Relaxed point defects in LiCu4BeMg9Ga5Te20 (I-4)

Each is one defect in a periodic cell, named by the atoms that it adds and removes. Nearby atoms may have rearranged, and its site needn't be the most stable one. Unless it was free, the lattice is the bulk crystal's, which may come from another functional.

Ga in place of one Be atom (BeCu8Ga11Li2Mg18Te40, charge +1), relaxed in r2SCAN+rVV10:
80
Lattice="0 0 12.2902 13.8947 0 0 0 13.8947 0" pbc="T T T"
Mg 4.192 1.316 0.003
Cu 2.869 5.535 0.022
Be 6.951 6.946 0.001
Cu 11.026 8.361 0.023
Mg 9.71 12.579 0.005
Te 4.915 6.392 1.329
Te 8.981 7.505 1.329
Te 6.43 2.014 1.455
Te 10.353 3.484 1.477
Te 0.905 4.81 1.539
Te 12.99 9.091 1.54
Te 3.545 10.413 1.481
Te 7.47 11.882 1.455
Te 2.007 0.756 1.596
Te 11.893 13.146 1.599
Mg 5.572 4.197 2.942
Mg 8.326 9.698 2.946
Ga 9.691 5.536 2.962
Ga 4.204 8.359 2.964
Ga 6.951 0.001 3.062
Ga 1.466 2.797 3.127
Mg 0.003 6.95 3.072
Ga 12.431 11.103 3.128
Mg 11.084 1.384 3.152
Mg 2.823 12.519 3.15
Te 7.696 4.936 4.544
Te 6.2 8.954 4.546
Te 3.484 3.424 4.648
Te 11.726 6.064 4.563
Te 2.171 7.831 4.568
Te 8.957 0.516 4.69
Te 13.298 2.166 4.734
Te 10.415 10.472 4.65
Te 0.606 11.733 4.731
Te 4.948 13.378 4.695
Ga 0.004 -0.001 6.142
Cu 4.154 1.458 6.148
Mg 8.256 2.762 6.131
Cu 12.439 4.153 6.145
Li 6.952 6.946 6.144
Cu 1.456 9.751 6.146
Mg 5.643 11.128 6.133
Mg 2.77 5.642 6.153
Mg 11.13 8.252 6.153
Cu 9.749 12.441 6.151
Te 2.167 0.599 7.552
Te 10.472 3.481 7.639
Te 0.52 4.947 7.592
Te 13.378 8.952 7.593
Te 3.425 10.413 7.64
Te 11.735 13.292 7.557
Te 6.068 2.173 7.724
Te 4.942 6.202 7.742
Te 8.958 7.696 7.744
Te 7.83 11.727 7.722
Mg 1.386 2.818 9.13
Mg 12.518 11.076 9.14
Mg 6.95 0.001 9.219
Ga 11.104 1.464 9.16
Ga -0.001 6.949 9.224
Ga 2.796 12.429 9.163
Ga 5.536 4.208 9.325
Mg 9.699 5.569 9.345
Mg 4.199 8.323 9.345
Ga 8.358 9.691 9.325
Te 13.149 2.007 10.685
Te 0.755 11.888 10.694
Te 9.092 0.904 10.75
Te 3.483 3.544 10.808
Te 11.882 6.426 10.833
Te 2.013 7.467 10.83
Te 10.413 10.35 10.808
Te 4.808 12.99 10.75
Te 7.503 4.917 10.96
Te 6.391 8.979 10.961
Li 0.002 0.003 12.287
Cu 8.362 2.87 12.265
Mg 12.583 4.188 12.283
Mg 1.318 9.703 12.287
Cu 5.535 11.024 12.267

Ga in place of one Mg atom (Be4Cu16Ga21Li4Mg35Te80, charge +1), relaxed in r2SCAN+rVV10:
160
Lattice="0 13.8947 -12.2902 13.8947 0 -12.2902 -13.8947 0 -12.2902" pbc="T T T"
Te 0.564 11.851 -32.051
Cu 1.439 9.793 -30.761
Cu -4.132 12.453 -30.707
Be -0.018 13.883 -30.729
Te -2.07 13.32 -29.399
Te -0.504 8.955 -29.273
Te 3.412 10.415 -29.233
Te -6.139 11.701 -29.223
Mg -1.386 11.128 -27.785
Ga 2.741 12.476 -27.766
Ga 0.006 6.943 -27.65
Mg 6.947 13.891 -27.656
Ga -5.568 9.641 -27.557
Mg 4.184 8.341 -27.528
Te 0.737 11.884 -26.183
Te 4.775 12.999 -26.158
Te -3.51 10.377 -26.116
Te -9.097 12.999 -26.142
Te -2.01 6.434 -26.03
Te 2.017 7.464 -26.023
Te 6.391 8.986 -25.916
Mg -1.312 4.184 -24.581
Be 6.952 6.96 -24.578
Cu -2.876 8.394 -24.577
Mg 1.296 9.708 -24.591
Cu -8.381 11.036 -24.601
Cu 5.512 11.041 -24.628
Mg -4.197 12.585 -24.574
Mg 9.72 12.581 -24.589
Cu 2.865 5.533 -24.523
Te -4.916 7.512 -23.257
Te 4.926 6.416 -23.22
Te 8.975 7.525 -23.234
Te -3.538 3.474 -23.081
Te -10.36 10.422 -23.077
Te 3.532 10.439 -23.096
Te -6.436 11.886 -23.126
Te 7.464 11.868 -23.14
Te 2.009 0.739 -22.98
Te 0.896 4.779 -23.007
Te -0.918 9.116 -23.028
Te 11.888 13.149 -22.985
Te -2.017 13.153 -22.985
Mg 5.558 4.184 -21.625
Ga -4.197 5.542 -21.615
Ga -9.693 8.356 -21.609
Ga 4.156 8.388 -21.61
Mg -5.566 9.707 -21.632
Mg 8.363 9.733 -21.619
Mg -0.022 6.946 -21.524
Ga 6.995 13.87 -21.511
Mg -2.746 1.393 -21.393
Ga 1.409 2.743 -21.401
Ga -1.439 11.141 -21.413
Ga 12.498 11.149 -21.407
Mg -11.132 12.508 -21.378
Mg 2.727 12.476 -21.368
Te -6.205 4.943 -20.042
Te 7.683 4.97 -20.035
Te -2.167 6.054 -20
Te -11.722 7.829 -20.003
Te 2.153 7.835 -20.003
Te -7.691 8.959 -20.035
Te 6.174 9.063 -19.968
Te -4.927 0.529 -19.876
Te 3.475 3.402 -19.933
Te -3.486 10.484 -19.926
Te 10.435 10.477 -19.923
Te -8.961 13.377 -19.879
Te -0.565 2.034 -19.76
Te 0.534 11.859 -19.762
Te 4.956 13.308 -19.83
Cu -1.435 4.093 -18.467
Cu 1.468 9.815 -18.488
Cu 4.08 1.424 -18.4
Mg -5.632 2.787 -18.432
Mg 8.247 2.778 -18.44
Mg -11.122 5.615 -18.437
Mg 2.754 5.613 -18.434
Li -6.938 6.954 -18.43
Li 6.939 6.972 -18.415
Mg 11.156 8.25 -18.434
Mg -2.738 8.27 -18.432
Mg -8.26 11.131 -18.436
Ga 5.615 11.152 -18.433
Cu -4.102 12.469 -18.407
Te 2.018 0.553 -17.107
Te -2.047 13.334 -17.105
Te -13.378 4.937 -16.992
Te 0.51 4.933 -16.982
Te -0.471 8.971 -16.989
Te 3.479 10.452 -16.999
Te -7.843 2.187 -16.866
Te 6.043 2.156 -16.871
Te -3.409 3.482 -16.933
Te 10.478 3.475 -16.944
Te -6.051 11.728 -16.868
Te -8.959 6.21 -16.835
Te 4.934 6.178 -16.843
Te -4.914 7.696 -16.835
Te 8.97 7.666 -16.842
Ga -2.751 1.413 -15.47
Ga 11.14 1.415 -15.469
Mg -12.512 2.786 -15.47
Mg 1.382 2.753 -15.486
Mg -1.387 11.136 -15.497
Ga 2.779 12.538 -15.476
Mg -6.967 0.027 -15.374
Ga 0.003 6.946 -15.362
Mg 4.209 8.303 -15.253
Ga -5.527 9.7 -15.262
Ga -8.368 4.22 -15.245
Ga 5.535 4.175 -15.25
Mg 9.711 5.535 -15.22
Mg -4.182 5.567 -15.229
Te -4.791 0.885 -13.875
Te 9.108 0.895 -13.857
Te -0.751 2.007 -13.887
Te 13.148 2.007 -13.89
Te 0.784 11.858 -13.93
Te 3.464 3.533 -13.783
Te -10.422 3.552 -13.766
Te 2.023 7.472 -13.754
Te -3.462 10.358 -13.789
Te -2.005 6.44 -13.731
Te -6.387 4.917 -13.612
Te 7.503 4.893 -13.608
Te 6.37 8.974 -13.611
Li 0.011 0 -12.28
Mg -9.711 1.323 -12.276
Mg 4.181 1.305 -12.296
Cu -5.52 2.849 -12.33
Cu 8.372 2.839 -12.304
Mg -1.312 4.186 -12.292
Cu 2.854 5.52 -12.265
Be 6.943 6.929 -12.282
Cu -2.86 8.384 -12.251
Mg 1.32 9.703 -12.284
Li 0.014 13.874 -12.309
Te 4.905 6.38 -10.957
Te -7.462 2.015 -10.837
Te 6.419 1.985 -10.818
Te -3.542 3.473 -10.804
Te 2.033 0.73 -10.664
Te 0.902 4.777 -10.723
Te -0.895 9.113 -10.721
Mg 5.56 4.185 -9.34
Ga -4.198 5.535 -9.326
Ga -6.954 0.004 -9.211
Mg 0.006 6.945 -9.22
Mg -2.773 1.39 -9.097
Ga 1.41 2.747 -9.108
Te -2.163 6.045 -7.721
Te -4.943 0.527 -7.592
Te 3.491 3.371 -7.638
Te -0.569 2.038 -7.477
Cu -1.435 4.093 -6.176
Be -0.019 0.004 -6.146
Cu 4.104 1.398 -6.097
Te 2.023 0.582 -4.82

One Cu vacancy (Be4Cu15Ga20Li4Mg36Te80, charge -1), relaxed in r2SCAN+rVV10:
159
Lattice="0 13.8947 -12.2902 13.8947 0 -12.2902 -13.8947 0 -12.2902" pbc="T T T"
Te 0.572 11.862 -32.059
Cu 1.433 9.801 -30.761
Cu -4.106 12.454 -30.677
Be 0 13.89 -30.725
Te -2.039 13.33 -29.395
Te -0.515 8.961 -29.272
Te 3.417 10.416 -29.233
Te -6.051 11.716 -29.13
Mg -1.404 11.13 -27.769
Ga 2.749 12.478 -27.762
Ga -0.004 6.946 -27.652
Mg -7.013 13.86 -27.606
Mg 4.186 8.333 -27.529
Ga -5.564 9.655 -27.515
Te 0.744 11.876 -26.182
Te -3.477 10.363 -26.075
Te -9.127 12.9 -26.109
Te 4.782 12.998 -26.149
Te -2.014 6.432 -26.024
Te 2.013 7.459 -26.028
Te 6.388 8.98 -25.911
Te -7.473 9.034 -25.831
Mg -1.314 4.183 -24.58
Mg 1.31 9.704 -24.578
Cu 5.516 11.038 -24.611
Mg 9.715 12.58 -24.576
Li -13.881 13.89 -24.576
Li -0.006 13.889 -24.577
Cu 2.858 5.507 -24.548
Cu -2.861 8.385 -24.545
Mg -4.248 12.551 -24.526
Te -4.919 7.517 -23.25
Te 8.988 7.506 -23.25
Te 4.915 6.38 -23.249
Te -6.553 11.892 -23.198
Te -3.536 3.473 -23.077
Te -10.263 10.445 -23.149
Te 3.537 10.42 -23.082
Te 7.466 11.882 -23.129
Te 2.036 0.732 -22.976
Te 0.898 4.773 -23.008
Te -0.895 9.108 -23.005
Te -2.024 13.14 -22.986
Te 11.882 13.154 -22.973
Mg -5.604 9.778 -21.692
Mg 5.561 4.168 -21.638
Ga -4.204 5.552 -21.617
Ga -9.72 8.413 -21.645
Ga 4.204 8.355 -21.61
Mg 8.339 9.706 -21.629
Mg 0.003 6.941 -21.503
Ga -6.912 13.85 -21.532
Mg -2.764 1.39 -21.375
Ga 1.426 2.73 -21.408
Ga -1.422 11.145 -21.398
Ga 12.487 11.144 -21.395
Mg -11.107 12.438 -21.421
Mg 2.76 12.503 -21.377
Te -6.202 4.929 -20.032
Te 7.689 4.933 -20.038
Te -2.167 6.048 -19.999
Te -11.727 7.839 -20.003
Te 2.169 7.842 -20.001
Te -7.692 8.957 -20.049
Te 6.206 8.965 -20.032
Te -4.937 0.509 -19.877
Te 3.477 3.415 -19.924
Te -3.498 10.477 -19.949
Te 10.418 10.484 -19.926
Te -8.953 13.38 -19.9
Te 4.936 13.37 -19.877
Te -0.556 2.035 -19.764
Te 0.559 11.853 -19.764
Cu -1.429 4.09 -18.46
Cu 1.443 9.803 -18.458
Mg -8.259 11.134 -18.46
Cu 4.096 1.421 -18.413
Mg -5.638 2.757 -18.428
Mg 8.26 2.76 -18.436
Mg -11.131 5.638 -18.439
Mg 2.77 5.637 -18.421
Li 6.942 6.943 -18.426
Li -6.948 6.955 -18.442
Mg -2.764 8.268 -18.442
Mg 11.135 8.257 -18.432
Mg 5.634 11.129 -18.407
Cu -4.093 12.456 -18.41
Te 2.037 0.561 -17.105
Te -2.035 13.325 -17.108
Te -13.374 4.934 -16.984
Te 0.519 4.939 -16.978
Te -0.516 8.957 -16.991
Te -7.84 2.152 -16.858
Te 6.048 2.167 -16.868
Te -3.411 3.469 -16.933
Te 10.487 3.472 -16.939
Te 3.407 10.422 -16.92
Te -6.055 11.727 -16.869
Te -8.958 6.199 -16.832
Te 4.926 6.226 -16.809
Te -4.931 7.69 -16.832
Te 8.97 7.681 -16.84
Ga -2.772 1.396 -15.455
Ga 11.152 1.406 -15.472
Mg -12.496 2.76 -15.487
Mg 1.383 2.758 -15.483
Mg -1.37 11.133 -15.481
Ga 2.781 12.521 -15.45
Mg 6.947 0.001 -15.367
Ga 0.022 6.96 -15.351
Ga -8.361 4.188 -15.257
Ga 5.537 4.204 -15.259
Ga -5.532 9.699 -15.258
Mg -4.179 5.558 -15.235
Mg 9.706 5.557 -15.239
Mg 4.253 8.379 -15.171
Te -4.798 0.872 -13.851
Te 9.117 0.89 -13.861
Te -0.753 2.008 -13.89
Te 13.155 2.012 -13.891
Te 0.749 11.88 -13.897
Te -10.416 3.523 -13.776
Te 3.468 3.539 -13.787
Te -3.467 10.359 -13.787
Te -2.003 6.434 -13.739
Te 2.021 7.491 -13.729
Te -6.381 4.905 -13.621
Te 7.513 4.893 -13.622
Mg -9.681 1.253 -12.332
Mg 4.184 1.316 -12.291
Cu -5.524 2.838 -12.323
Cu 8.383 2.846 -12.318
Mg -1.312 4.185 -12.29
Cu 2.864 5.532 -12.262
Be -6.943 6.941 -12.291
Be 6.949 6.958 -12.335
Cu -2.848 8.382 -12.256
Mg 1.363 9.747 -12.237
Te 4.917 6.399 -10.958
Te -7.468 2.002 -10.835
Te 6.43 2.011 -10.837
Te -3.538 3.465 -10.8
Te 2.014 0.741 -10.687
Te 0.902 4.784 -10.726
Te -0.891 9.12 -10.722
Mg 5.557 4.205 -9.352
Ga -4.196 5.527 -9.324
Ga 6.944 -0.001 -9.212
Mg 0.006 6.954 -9.218
Mg -2.765 1.378 -9.095
Ga 1.413 2.753 -9.112
Te -2.162 6.05 -7.717
Te -4.931 0.521 -7.586
Te 3.481 3.411 -7.644
Te -0.565 2.035 -7.481
Cu -1.429 4.092 -6.177
Be 0 -0.001 -6.148
Cu 4.095 1.433 -6.112
Te 2.027 0.57 -4.825

Li in place of one Be atom (Be3Cu16Ga20Li5Mg36Te80, charge -1), relaxed in r2SCAN+rVV10:
160
Lattice="0 13.8947 -12.2902 13.8947 0 -12.2902 -13.8947 0 -12.2902" pbc="T T T"
Te 0.605 11.695 -32.14
Cu 1.464 9.71 -30.777
Cu -4.181 12.431 -30.676
Te -0.507 8.975 -29.272
Te -2.196 13.293 -29.315
Te 3.411 10.427 -29.23
Te -6.127 11.704 -29.145
Mg -1.397 11.162 -27.761
Ga -0.005 6.968 -27.657
Ga 2.816 12.525 -27.746
Mg 4.19 8.356 -27.545
Ga -5.539 9.691 -27.546
Te 0.778 11.894 -26.197
Te -3.483 10.348 -26.063
Te -9.128 13.005 -26.139
Te 4.839 12.974 -26.105
Te -2.009 6.434 -26.027
Te 2.019 7.487 -26.05
Te 6.384 8.978 -25.906
Li 0.001 -0.001 -24.564
Mg -1.307 4.195 -24.573
Cu 2.875 5.543 -24.583
Mg 1.319 9.73 -24.598
Cu -8.375 11.037 -24.622
Cu 5.542 11.019 -24.579
Mg -4.194 12.587 -24.589
Mg 9.728 12.576 -24.563
Cu -2.858 8.377 -24.54
Te 4.917 6.384 -23.256
Te 8.978 7.512 -23.256
Te -4.919 7.515 -23.247
Te -3.547 3.484 -23.099
Te 0.921 4.84 -23.057
Te -10.346 10.41 -23.1
Te 3.541 10.415 -23.079
Te -6.433 11.886 -23.134
Te 7.485 11.876 -23.111
Te 2.001 0.779 -22.965
Te -0.89 9.129 -23.021
Te 11.894 13.116 -22.966
Te -2.017 13.16 -22.988
Mg 5.54 4.19 -21.617
Ga -4.203 5.54 -21.616
Ga 4.196 8.348 -21.613
Ga -9.689 8.355 -21.615
Mg -5.567 9.715 -21.632
Mg 8.355 9.705 -21.616
Mg 0 6.961 -21.519
Ga -6.966 13.89 -21.504
Mg -2.735 1.397 -21.402
Ga 1.371 2.817 -21.417
Ga 12.524 11.079 -21.417
Ga -1.417 11.156 -21.411
Mg -11.159 12.497 -21.404
Mg 2.766 12.504 -21.386
Te -6.202 4.929 -20.032
Te 7.693 4.943 -20.043
Te -2.191 6.13 -20.016
Te -11.703 7.765 -20.017
Te 2.165 7.836 -19.999
Te -7.69 8.966 -20.031
Te 6.202 8.952 -20.042
Te -4.92 0.508 -19.89
Te 3.468 3.412 -19.933
Te -3.487 10.512 -19.937
Te 10.428 10.483 -19.933
Te -8.974 13.388 -19.89
Te 4.942 13.37 -19.89
Te -0.604 2.201 -19.849
Te 0.56 11.86 -19.77
Cu -1.464 4.185 -18.485
Cu 1.416 9.795 -18.472
Li 0.007 0.001 -18.44
Cu 4.186 1.466 -18.386
Mg -5.616 2.753 -18.439
Mg 8.302 2.784 -18.445
Mg -11.112 5.593 -18.425
Mg 2.753 5.616 -18.431
Li -6.947 6.947 -18.438
Li 6.948 6.947 -18.432
Mg -2.784 8.302 -18.425
Mg 11.142 8.279 -18.432
Mg -8.279 11.142 -18.439
Mg 5.594 11.111 -18.445
Cu -4.099 12.479 -18.399
Te -2.035 13.335 -17.101
Te 2.201 0.607 -17.022
Te -13.371 4.943 -16.98
Te 0.508 4.921 -16.979
Te -0.524 8.953 -16.98
Te -7.836 2.165 -16.87
Te 6.13 2.192 -16.854
Te -3.411 3.469 -16.939
Te 10.513 3.486 -16.933
Te 3.383 10.408 -16.934
Te -6.058 11.731 -16.872
Te -8.953 6.202 -16.829
Te 4.929 6.203 -16.839
Te -4.943 7.693 -16.829
Te 8.967 7.692 -16.84
Ga -2.814 1.372 -15.457
Ga 11.156 1.417 -15.459
Mg 1.398 2.737 -15.467
Mg -12.504 2.767 -15.485
Mg -1.39 11.128 -15.485
Ga 2.74 12.479 -15.461
Mg -6.96 -0.001 -15.351
Mg 6.961 0.001 -15.351
Ga 0.005 6.929 -15.367
Ga -8.348 4.196 -15.257
Ga 5.541 4.204 -15.255
Mg -4.191 5.54 -15.254
Ga -5.546 9.7 -15.258
Mg 9.715 5.567 -15.238
Mg 4.181 8.328 -15.238
Te -0.777 2.001 -13.906
Te 13.16 2.016 -13.882
Te 0.737 11.878 -13.884
Te -4.837 0.92 -13.816
Te 9.129 0.891 -13.849
Te -10.416 3.541 -13.792
Te 3.485 3.548 -13.77
Te -2.018 6.408 -13.759
Te -3.479 10.355 -13.792
Te 2.01 7.462 -13.736
Te -6.384 4.916 -13.615
Te 7.515 4.92 -13.624
Te 6.382 8.975 -13.625
Li 0 0 -12.307
Mg -9.729 1.319 -12.273
Mg 4.196 1.307 -12.298
Cu -5.541 2.875 -12.289
Cu 8.376 2.859 -12.331
Mg -1.319 4.165 -12.307
Be -6.947 6.947 -12.291
Be 6.949 6.947 -12.29
Cu -2.876 8.353 -12.293
Mg 1.308 9.7 -12.282
Cu 2.859 5.52 -12.249
Te 4.921 6.38 -10.956
Te -7.485 2.018 -10.822
Te 6.434 2.009 -10.843
Te -3.54 3.479 -10.788
Te -0.921 9.055 -10.767
Te 2.017 0.735 -10.698
Te 0.891 4.766 -10.731
Mg 5.568 4.18 -9.342
Ga -4.195 5.547 -9.324
Ga 6.967 0.004 -9.213
Mg 0.001 6.934 -9.229
Mg -2.766 1.391 -9.095
Ga 1.417 2.739 -9.121
Te -2.164 6.059 -7.709
Te -4.942 0.525 -7.6
Te 3.487 3.383 -7.647
Te -0.559 2.035 -7.479
Cu -1.415 4.1 -6.182
Be 0.001 0 -6.145
Cu 4.101 1.417 -6.109
Te 2.035 0.561 -4.812

Cu in place of one Be atom (Be3Cu17Ga20Li4Mg36Te80, charge -1), relaxed in r2SCAN+rVV10:
160
Lattice="0 13.8947 -12.2902 13.8947 0 -12.2902 -13.8947 0 -12.2902" pbc="T T T"
Te 0.587 11.785 -32.084
Cu 1.445 9.763 -30.772
Cu -4.131 12.451 -30.677
Te -2.108 13.313 -29.37
Te -0.509 8.968 -29.277
Te 3.405 10.427 -29.223
Te -6.091 11.715 -29.156
Mg -1.391 11.167 -27.782
Ga 2.784 12.534 -27.764
Ga -0.004 6.968 -27.656
Mg -6.952 13.893 -27.646
Mg 4.184 8.358 -27.54
Ga -5.535 9.7 -27.546
Te 0.767 11.892 -26.191
Te -3.473 10.353 -26.068
Te -9.121 13.004 -26.143
Te 4.816 12.983 -26.12
Te -2.012 6.433 -26.028
Te 2.017 7.479 -26.042
Te 6.385 8.981 -25.912
Li 0.001 -0.001 -24.573
Mg -1.309 4.194 -24.574
Cu 2.867 5.535 -24.567
Be -6.946 6.949 -24.579
Mg 1.314 9.727 -24.597
Cu -8.377 11.039 -24.617
Cu 5.534 11.028 -24.594
Mg -4.194 12.587 -24.586
Mg 9.726 12.581 -24.564
Cu -2.855 8.379 -24.543
Te 4.915 6.386 -23.252
Te 8.981 7.51 -23.252
Te -4.915 7.51 -23.248
Te -3.544 3.474 -23.092
Te -10.351 10.42 -23.093
Te 3.539 10.421 -23.085
Te -6.431 11.883 -23.132
Te 7.478 11.879 -23.117
Te 2.004 0.77 -22.972
Te 0.914 4.817 -23.04
Te -0.891 9.123 -23.016
Te 11.892 13.127 -22.971
Te -2.017 13.157 -22.98
Mg 5.538 4.184 -21.621
Ga -4.193 5.537 -21.614
Ga -9.699 8.359 -21.613
Ga 4.2 8.358 -21.615
Mg -5.565 9.71 -21.632
Mg 8.358 9.711 -21.62
Mg -0.002 6.953 -21.515
Ga -6.965 13.89 -21.504
Mg -2.73 1.39 -21.38
Ga 1.364 2.786 -21.397
Ga 12.535 11.113 -21.396
Ga -1.414 11.151 -21.406
Mg -11.163 12.507 -21.382
Mg 2.768 12.504 -21.384
Te -6.2 4.934 -20.035
Te 7.69 4.936 -20.044
Te -2.178 6.093 -20.005
Te -11.716 7.802 -20.007
Te 2.167 7.839 -20.005
Te -7.693 8.964 -20.034
Te 6.207 8.96 -20.042
Te -4.927 0.51 -19.883
Te 3.47 3.407 -19.935
Te -3.479 10.494 -19.934
Te 10.427 10.49 -19.938
Te -8.966 13.386 -19.885
Te 4.944 13.377 -19.888
Te -0.582 2.112 -19.798
Te 0.563 11.859 -19.765
Cu -1.444 4.132 -18.485
Cu 1.427 9.797 -18.469
Cu 0.007 0.002 -18.443
Cu 4.135 1.446 -18.386
Mg -5.614 2.758 -18.434
Mg 8.274 2.772 -18.442
Mg -11.124 5.622 -18.429
Mg 2.758 5.616 -18.438
Li -6.947 6.948 -18.434
Li 6.948 6.947 -18.437
Mg -2.77 8.274 -18.43
Mg 11.138 8.282 -18.438
Mg -8.28 11.139 -18.433
Mg 5.622 11.125 -18.442
Cu -4.097 12.468 -18.403
Te 2.113 0.583 -17.078
Te -2.036 13.333 -17.106
Te -13.376 4.945 -16.982
Te 0.51 4.929 -16.989
Te -0.518 8.951 -16.984
Te -7.837 2.168 -16.867
Te 6.094 2.18 -16.864
Te -3.405 3.47 -16.936
Te 10.495 3.479 -16.937
Te 3.401 10.416 -16.938
Te -6.056 11.729 -16.868
Te -8.96 6.207 -16.828
Te 4.933 6.201 -16.836
Te -4.935 7.689 -16.829
Te 8.962 7.695 -16.837
Ga -2.781 1.363 -15.477
Ga 11.151 1.415 -15.463
Mg 1.391 2.731 -15.493
Mg -12.503 2.769 -15.488
Mg -1.391 11.127 -15.488
Ga 2.747 12.481 -15.464
Mg 6.951 0.003 -15.355
Ga 0.007 6.928 -15.367
Ga -8.357 4.2 -15.255
Ga 5.538 4.196 -15.255
Mg -4.184 5.538 -15.25
Ga -5.536 9.696 -15.256
Mg 9.71 5.565 -15.238
Mg 4.186 8.331 -15.239
Te 9.121 0.892 -13.854
Te -0.766 2.005 -13.902
Te 13.158 2.018 -13.889
Te 0.739 11.877 -13.892
Te -4.814 0.913 -13.835
Te -10.42 3.541 -13.786
Te 3.474 3.544 -13.78
Te -2.015 6.416 -13.755
Te -3.473 10.357 -13.786
Te 2.015 7.464 -13.739
Te -6.384 4.916 -13.619
Te 7.511 4.917 -13.62
Te 6.385 8.98 -13.623
Li 0 0.001 -12.299
Mg -9.725 1.316 -12.274
Mg 4.195 1.311 -12.296
Cu -5.532 2.866 -12.305
Cu 8.378 2.856 -12.327
Mg -1.313 4.168 -12.308
Cu 2.856 5.518 -12.254
Be -6.946 6.949 -12.29
Cu -2.866 8.361 -12.279
Mg 1.31 9.701 -12.285
Te 4.915 6.386 -10.958
Te -7.477 2.016 -10.829
Te 6.433 2.013 -10.842
Te -3.538 3.474 -10.797
Te -0.914 9.079 -10.75
Te 2.018 0.739 -10.692
Te 0.892 4.775 -10.727
Mg 5.564 4.186 -9.342
Ga -4.197 5.538 -9.325
Ga 6.968 0.006 -9.214
Mg 0.001 6.944 -9.224
Mg -2.768 1.392 -9.094
Ga 1.415 2.746 -9.118
Te -2.166 6.058 -7.711
Te -4.942 0.519 -7.597
Te 3.479 3.403 -7.643
Te -0.562 2.038 -7.477
Cu -1.426 4.098 -6.178
Be 0.001 0.001 -6.146
Cu 4.099 1.428 -6.113
Te 2.038 0.563 -4.816
